Relaxed crystal structures

In2AsN (I4/mcm), relaxed in r2SCAN+rVV10:
{"group": "I4/mcm", "cell": {"a": 7.263, "c": 5.966}, "sites": [["In", "8h", 0.1518, 0.6518, 0], ["As", "4c", 0, 0, 0], ["N", "4b", 0, 0.5, 0.25]]}

In2AsN (I-42d), relaxed in r2SCAN+rVV10:
{"group": "I-42d", "cell": {"a": 5.565, "c": 10.762}, "sites": [["N", "4a", 0, 0, 0], ["As", "4b", 0, 0, 0.5], ["In", "8d", 0.1839, 0.25, 0.125]]}

In2AsN (Pna21), relaxed in r2SCAN+rVV10:
{"group": "Pna2_1", "cell": {"a": 6.718, "b": 7.789, "c": 6.363}, "sites": [["N", "4a", 0.0667, 0.1275, 0], ["As", "4a", 0.4098, 0.1201, 0.5008], ["In", "4a", 0.3786, 0.1555, 0.911], ["In", "4a", 0.0537, 0.0959, 0.3399]]}

In2AsN (P3), relaxed in r2SCAN+rVV10:
{"group": "P3", "cell": {"a": 7.22, "c": 22.63}, "sites": [["N", "1a", 0, 0, 0], ["N", "3d", 0.5302, -0.0015, -0.0088], ["In", "1b", "1/3", "2/3", 0.0191], ["In", "3d", 0.8064, 0.6694, 0.0193], ["N", "1b", "1/3", "2/3", 0.1164], ["N", "3d", 0.8163, 0.6634, 0.1165], ["In", "1a", 0, 0, 0.1391], ["In", "3d", 0.5161, 0.0016, 0.1419], ["N", "1a", 0, 0, 0.2376], ["N", "3d", 0.5204, 0.0008, 0.2392], ["In", "1b", "1/3", "2/3", 0.2613], ["In", "3d", 0.8163, 0.6703, 0.2666], ["As", "3d", 0.6685, 0.6703, 0.3776], ["In", "3d", 0.6689, 0.005, 0.4238], ["As", "3d", 0.6613, -0.002, 0.5392], ["In", "1a", 0, 0, 0.578], ["In", "1b", "1/3", "2/3", 0.5847], ["In", "1c", "2/3", "1/3", 0.5829], ["As", "1a", 0, 0, 0.6931], ["As", "1b", "1/3", "2/3", 0.7002], ["As", "1c", "2/3", "1/3", 0.6987], ["In", "3d", 0.3275, 0.0012, 0.7402], ["As", "3d", 0.3143, 0.0043, 0.8556], ["In", "3d", 0.6357, -0.0078, 0.8989]]}

In2AsN (P3), relaxed in r2SCAN+rVV10:
{"group": "P3", "cell": {"a": 7.251, "c": 35.522}, "sites": [["As", "1a", 0, 0, 0.9704], ["N", "3d", 0.5269, -0.0009, 0.9847], ["In", "1b", "1/3", "2/3", 0.0021], ["In", "3d", 0.7983, 0.6463, 0.0052], ["N", "1b", "1/3", "2/3", 0.0647], ["N", "3d", 0.8234, 0.6627, 0.0666], ["In", "1a", 0, 0, 0.0812], ["In", "3d", 0.5058, -0.0035, 0.0832], ["N", "1a", 0, 0, 0.1432], ["N", "3d", 0.5035, -0.0015, 0.1449], ["In", "1b", "1/3", "2/3", 0.1621], ["In", "3d", 0.8299, 0.6684, 0.1605], ["N", "1b", "1/3", "2/3", 0.2241], ["N", "3d", 0.8272, 0.6682, 0.2222], ["In", "1a", 0, 0, 0.2398], ["In", "3d", 0.5092, 0.0036, 0.2387], ["N", "1a", 0, 0, 0.3015], ["N", "3d", 0.5189, 0.0028, 0.3007], ["In", "1b", "1/3", "2/3", 0.3131], ["In", "3d", 0.8175, 0.6686, 0.3194], ["As", "3d", 0.6677, 0.6689, 0.3896], ["In", "3d", 0.6705, 0.0049, 0.4188], ["As", "3d", 0.664, -0.0022, 0.4923], ["In", "1a", 0, 0, 0.5187], ["In", "1b", "1/3", "2/3", 0.5202], ["In", "1c", "2/3", "1/3", 0.5191], ["As", "1a", 0, 0, 0.5926], ["As", "1b", "1/3", "2/3", 0.5936], ["As", "1c", "2/3", "1/3", 0.5927], ["In", "3d", 0.6679, 0.0011, 0.6201], ["As", "3d", 0.6667, 0.0005, 0.6937], ["In", "1a", 0, 0, 0.7206], ["In", "1b", "1/3", "2/3", 0.7208], ["In", "1c", "2/3", "1/3", 0.7211], ["As", "1a", 0, 0, 0.7939], ["As", "1b", "1/3", "2/3", 0.7943], ["As", "1c", "2/3", "1/3", 0.7946], ["In", "3d", 0.3325, -0.0005, 0.8216], ["As", "3d", 0.3208, 0.0018, 0.895], ["In", "3d", 0.6434, -0.0036, 0.9245]]}

In2AsN (P21), relaxed in r2SCAN+rVV10:
{"group": "P2_1", "cell": {"a": 6.145, "b": 5.82, "c": 48.574, "beta": 89.51}, "sites": [["In", "2a", 0.5831, 0.0034, 0.0182], ["N", "2a", 0.5823, 0.3782, 0.018], ["In", "2a", 0.914, 0.5041, 0.018], ["N", "2a", 0.9146, 0.8784, 0.0179], ["In", "2a", 0.0805, 0.0038, 0.054], ["N", "2a", 0.0789, 0.3783, 0.0542], ["In", "2a", 0.4104, 0.5037, 0.054], ["N", "2a", 0.4125, 0.8783, 0.0544], ["In", "2a", 0.5793, 0.0022, 0.0906], ["N", "2a", 0.5734, 0.3777, 0.0904], ["In", "2a", 0.9051, 0.505, 0.0899], ["N", "2a", 0.9108, 0.8784, 0.0898], ["In", "2a", 0.0768, 0, 0.1268], ["N", "2a", 0.0653, 0.3744, 0.1265], ["In", "2a", 0.3942, 0.506, 0.1255], ["N", "2a", 0.4096, 0.8795, 0.1272], ["In", "2a", 0.5929, 0.009, 0.1621], ["N", "2a", 0.5483, 0.3783, 0.1628], ["In", "2a", 0.8777, 0.5137, 0.1603], ["N", "2a", 0.9082, 0.869, 0.1611], ["In", "2a", 0.3529, 0.5111, 0.1959], ["As", "2a", -0.0048, 0.3014, 0.2101], ["As", "2a", 0.5338, 0.8762, 0.2148], ["In", "2a", 0.8048, 0.606, 0.2426], ["In", "2a", 0.2611, 0.0945, 0.2467], ["As", "2a", 0.0096, 0.8561, 0.2787], ["As", "2a", 0.5196, 0.3725, 0.2746], ["In", "2a", 0.2711, 0.6065, 0.3087], ["In", "2a", 0.7501, 0.1187, 0.3082], ["As", "2a", 0.0108, 0.3582, 0.34], ["As", "2a", 0.5106, 0.8623, 0.3408], ["In", "2a", 0.7628, 0.6114, 0.3721], ["In", "2a", 0.2552, 0.1098, 0.3725], ["As", "2a", 0.006, 0.8601, 0.4046], ["As", "2a", 0.5067, 0.362, 0.4039], ["In", "2a", 0.2563, 0.6103, 0.4362], ["In", "2a", 0.7521, 0.1118, 0.4361], ["As", "2a", 0.0022, 0.3605, 0.4679], ["As", "2a", 0.5021, 0.8614, 0.4682], ["In", "2a", 0.7514, 0.611, 0.4999]]}

In20As11N9 (P21), no spin, relaxed in r2SCAN+rVV10:
{"group": "P2_1", "cell": {"a": 6.135, "b": 5.874, "c": 48.834, "beta": 89.85}, "sites": [["In", "2a", 0.585, 0.0037, 0.018], ["N", "2a", 0.5822, 0.3765, 0.018], ["In", "2a", 0.9139, 0.5043, 0.018], ["N", "2a", 0.9163, 0.8763, 0.0177], ["In", "2a", 0.086, 0.0044, 0.0533], ["N", "2a", 0.0801, 0.3763, 0.0538], ["In", "2a", 0.4116, 0.5039, 0.0538], ["N", "2a", 0.4175, 0.8766, 0.054], ["In", "2a", 0.5883, 0.0038, 0.0898], ["N", "2a", 0.5738, 0.3761, 0.0901], ["In", "2a", 0.9057, 0.5034, 0.0892], ["N", "2a", 0.9183, 0.8741, 0.0888], ["In", "2a", 0.0897, -0.0021, 0.1243], ["N", "2a", 0.0656, 0.368, 0.125], ["In", "2a", 0.3943, 0.5045, 0.1252], ["N", "2a", 0.4261, 0.8749, 0.1259], ["In", "2a", 0.563, 0.0054, 0.1637], ["N", "2a", 0.5329, 0.3743, 0.163], ["In", "2a", 0.8754, 0.4679, 0.1608], ["As", "2a", 0.9767, 0.8824, 0.1732], ["In", "2a", 0.3409, 0.521, 0.1963], ["As", "2a", -0.0097, 0.3153, 0.214], ["As", "2a", 0.52, 0.8811, 0.2168], ["In", "2a", 0.7928, 0.6171, 0.2452], ["In", "2a", 0.245, 0.0917, 0.249], ["As", "2a", -0.0003, 0.8582, 0.2817], ["As", "2a", 0.5085, 0.3725, 0.2761], ["In", "2a", 0.2641, 0.6046, 0.3106], ["In", "2a", 0.7404, 0.1239, 0.31], ["As", "2a", 0.0036, 0.3604, 0.3417], ["As", "2a", 0.5031, 0.8644, 0.3422], ["In", "2a", 0.7568, 0.6148, 0.3733], ["In", "2a", 0.2487, 0.1101, 0.3738], ["As", "2a", 0.0012, 0.8619, 0.4057], ["As", "2a", 0.5021, 0.3638, 0.4047], ["In", "2a", 0.2535, 0.6115, 0.4368], ["In", "2a", 0.7485, 0.1142, 0.4367], ["As", "2a", 0.0006, 0.3623, 0.4682], ["As", "2a", 0.5004, 0.8632, 0.4685], ["In", "2a", 0.7515, 0.6128, 0.4999]]}

In5As3N2 (P21), no spin, relaxed in r2SCAN+rVV10:
{"group": "P2_1", "cell": {"a": 6.165, "b": 5.905, "c": 49.477, "beta": 90}, "sites": [["In", "2a", 0.5862, 0.0029, 0.0179], ["N", "2a", 0.5836, 0.3746, 0.0173], ["In", "2a", 0.9138, 0.5031, 0.0175], ["N", "2a", 0.9165, 0.8746, 0.0177], ["In", "2a", 0.0885, 0.0032, 0.0527], ["N", "2a", 0.0819, 0.3745, 0.0528], ["In", "2a", 0.4117, 0.5034, 0.0523], ["N", "2a", 0.4189, 0.8749, 0.0534], ["In", "2a", 0.5935, 0.0026, 0.0886], ["N", "2a", 0.5781, 0.3725, 0.0875], ["In", "2a", 0.9064, 0.5023, 0.0876], ["N", "2a", 0.9221, 0.8721, 0.0879], ["In", "2a", 0.0998, -0.0035, 0.1225], ["N", "2a", 0.071, 0.3642, 0.1223], ["In", "2a", 0.3994, 0.5013, 0.1216], ["N", "2a", 0.4309, 0.8687, 0.1238], ["In", "2a", 0.5633, -0.0532, 0.1639], ["As", "2a", 0.512, 0.3835, 0.1697], ["In", "2a", 0.9211, 0.4567, 0.1601], ["As", "2a", 0.9878, 0.8872, 0.1714], ["In", "2a", 0.2603, 0.6177, 0.2072], ["As", "2a", -0.034, 0.3277, 0.2191], ["As", "2a", 0.5347, 0.9191, 0.2212], ["In", "2a", 0.7588, 0.6207, 0.2505], ["In", "2a", 0.2461, 0.1275, 0.2523], ["As", "2a", 0, 0.8713, 0.2831], ["As", "2a", 0.499, 0.3834, 0.2826], ["In", "2a", 0.2514, 0.6273, 0.3144], ["In", "2a", 0.7475, 0.1273, 0.3132], ["As", "2a", -0.0015, 0.3745, 0.3447], ["As", "2a", 0.501, 0.8796, 0.345], ["In", "2a", 0.7507, 0.6268, 0.3758], ["In", "2a", 0.249, 0.1275, 0.376], ["As", "2a", -0.0001, 0.8764, 0.407], ["As", "2a", 0.4996, 0.3782, 0.4069], ["In", "2a", 0.2503, 0.6274, 0.438], ["In", "2a", 0.7495, 0.1274, 0.4378], ["As", "2a", -0.0002, 0.3769, 0.4689], ["As", "2a", 0.5001, 0.8779, 0.469], ["In", "2a", 0.7503, 0.6274, 0.5]]}

In2AsN (P21), relaxed in r2SCAN+rVV10:
{"group": "P2_1", "cell": {"a": 6.135, "b": 5.856, "c": 47.572, "beta": 89.84}, "sites": [["In", "2a", 0.8348, 0.0026, -0.0003], ["N", "2a", 0.8335, 0.3757, -0.0002], ["In", "2a", 0.3343, 0.0024, 0.037], ["N", "2a", 0.3321, 0.3756, 0.0371], ["In", "2a", 0.6638, 0.5027, 0.0366], ["N", "2a", 0.6658, 0.8756, 0.0365], ["In", "2a", 0.8355, 0.0029, 0.073], ["N", "2a", 0.8296, 0.3756, 0.0735], ["In", "2a", 0.1612, 0.5026, 0.0738], ["N", "2a", 0.167, 0.8758, 0.074], ["In", "2a", 0.3379, 0.0024, 0.1107], ["N", "2a", 0.3235, 0.3753, 0.1111], ["In", "2a", 0.6554, 0.5019, 0.11], ["N", "2a", 0.668, 0.8733, 0.1096], ["In", "2a", 0.8392, 0.9962, 0.1461], ["N", "2a", 0.815, 0.3672, 0.1468], ["In", "2a", 0.1439, 0.5031, 0.1471], ["N", "2a", 0.1758, 0.8741, 0.1478], ["In", "2a", 0.3124, 0.004, 0.1866], ["N", "2a", 0.2822, 0.3738, 0.186], ["In", "2a", 0.625, 0.4663, 0.1836], ["As", "2a", 0.7267, 0.8818, 0.1963], ["In", "2a", 0.0899, 0.5206, 0.2202], ["As", "2a", 0.7391, 0.3146, 0.2384], ["As", "2a", 0.2698, 0.8814, 0.2413], ["In", "2a", 0.5427, 0.6176, 0.2706], ["In", "2a", 0.995, 0.0922, 0.2744], ["As", "2a", 0.7495, 0.8589, 0.308], ["As", "2a", 0.2581, 0.3733, 0.3022], ["In", "2a", 0.014, 0.6055, 0.3377], ["In", "2a", 0.4903, 0.1251, 0.3372], ["As", "2a", 0.7533, 0.3615, 0.3697], ["As", "2a", 0.253, 0.8654, 0.3702], ["In", "2a", 0.5069, 0.6163, 0.4023], ["In", "2a", 0.9984, 0.1108, 0.4027], ["As", "2a", 0.751, 0.8633, 0.4356], ["As", "2a", 0.2519, 0.3648, 0.4344], ["In", "2a", 0.0035, 0.6119, 0.4675], ["In", "2a", 0.4979, 0.1161, 0.4675], ["As", "2a", 0.75, 0.364, 0.4999]]}

In2AsN (P41212), relaxed in r2SCAN+rVV10:
{"group": "P4_12_12", "cell": {"a": 6.632, "c": 7.889}, "sites": [["N", "4a", 0.1902, 0.1902, 0], ["As", "4a", 0.8147, 0.8147, 0], ["In", "8b", 0.3587, 0.2918, 0.7831]]}

In20As9N11 (P21), no spin, relaxed in r2SCAN+rVV10:
{"group": "P2_1", "cell": {"a": 6.155, "b": 5.823, "c": 47.372, "beta": 89.88}, "sites": [["N", "2a", 0.584, -0.0203, 0.0192], ["In", "2a", 0.5829, 0.3542, 0.0179], ["N", "2a", 0.914, 0.4804, 0.0182], ["In", "2a", 0.9152, 0.8548, 0.0186], ["N", "2a", 0.0838, -0.0186, 0.0556], ["In", "2a", 0.0816, 0.3562, 0.0553], ["N", "2a", 0.4122, 0.4798, 0.0545], ["In", "2a", 0.4149, 0.8533, 0.0563], ["N", "2a", 0.5797, -0.0225, 0.0938], ["In", "2a", 0.5774, 0.3521, 0.0916], ["N", "2a", 0.9073, 0.482, 0.0919], ["In", "2a", 0.911, 0.8559, 0.0919], ["N", "2a", 0.0845, -0.0119, 0.1294], ["In", "2a", 0.0699, 0.3623, 0.1295], ["N", "2a", 0.3997, 0.4816, 0.1266], ["In", "2a", 0.4106, 0.8515, 0.1317], ["N", "2a", 0.5921, 0.0051, 0.1678], ["In", "2a", 0.5418, 0.373, 0.1663], ["N", "2a", 0.8753, 0.4804, 0.1652], ["In", "2a", 0.9009, 0.845, 0.1623], ["N", "2a", 0.3138, 0.5942, 0.187], ["In", "2a", 1.0453, 0.4361, 0.2054], ["In", "2a", 0.4742, 0.8594, 0.2074], ["As", "2a", 0.7652, 0.6472, 0.2389], ["As", "2a", 0.2368, 0.1319, 0.2381], ["In", "2a", 0.0016, 0.888, 0.2734], ["In", "2a", 0.5053, 0.3842, 0.2689], ["As", "2a", 0.2609, 0.6321, 0.3036], ["As", "2a", 0.747, 0.1441, 0.3041], ["In", "2a", 0.0033, 0.3908, 0.3364], ["In", "2a", 0.5021, 0.8872, 0.3366], ["As", "2a", 0.7538, 0.6399, 0.3693], ["As", "2a", 0.2501, 0.1375, 0.3691], ["In", "2a", 0.0014, 0.8894, 0.4022], ["In", "2a", 0.5014, 0.388, 0.4016], ["As", "2a", 0.2521, 0.6381, 0.4346], ["As", "2a", 0.75, 0.1396, 0.4347], ["In", "2a", 0.0005, 0.3893, 0.4672], ["In", "2a", 0.5004, 0.8885, 0.4674], ["As", "2a", 0.7505, 0.639, 0.5]]}
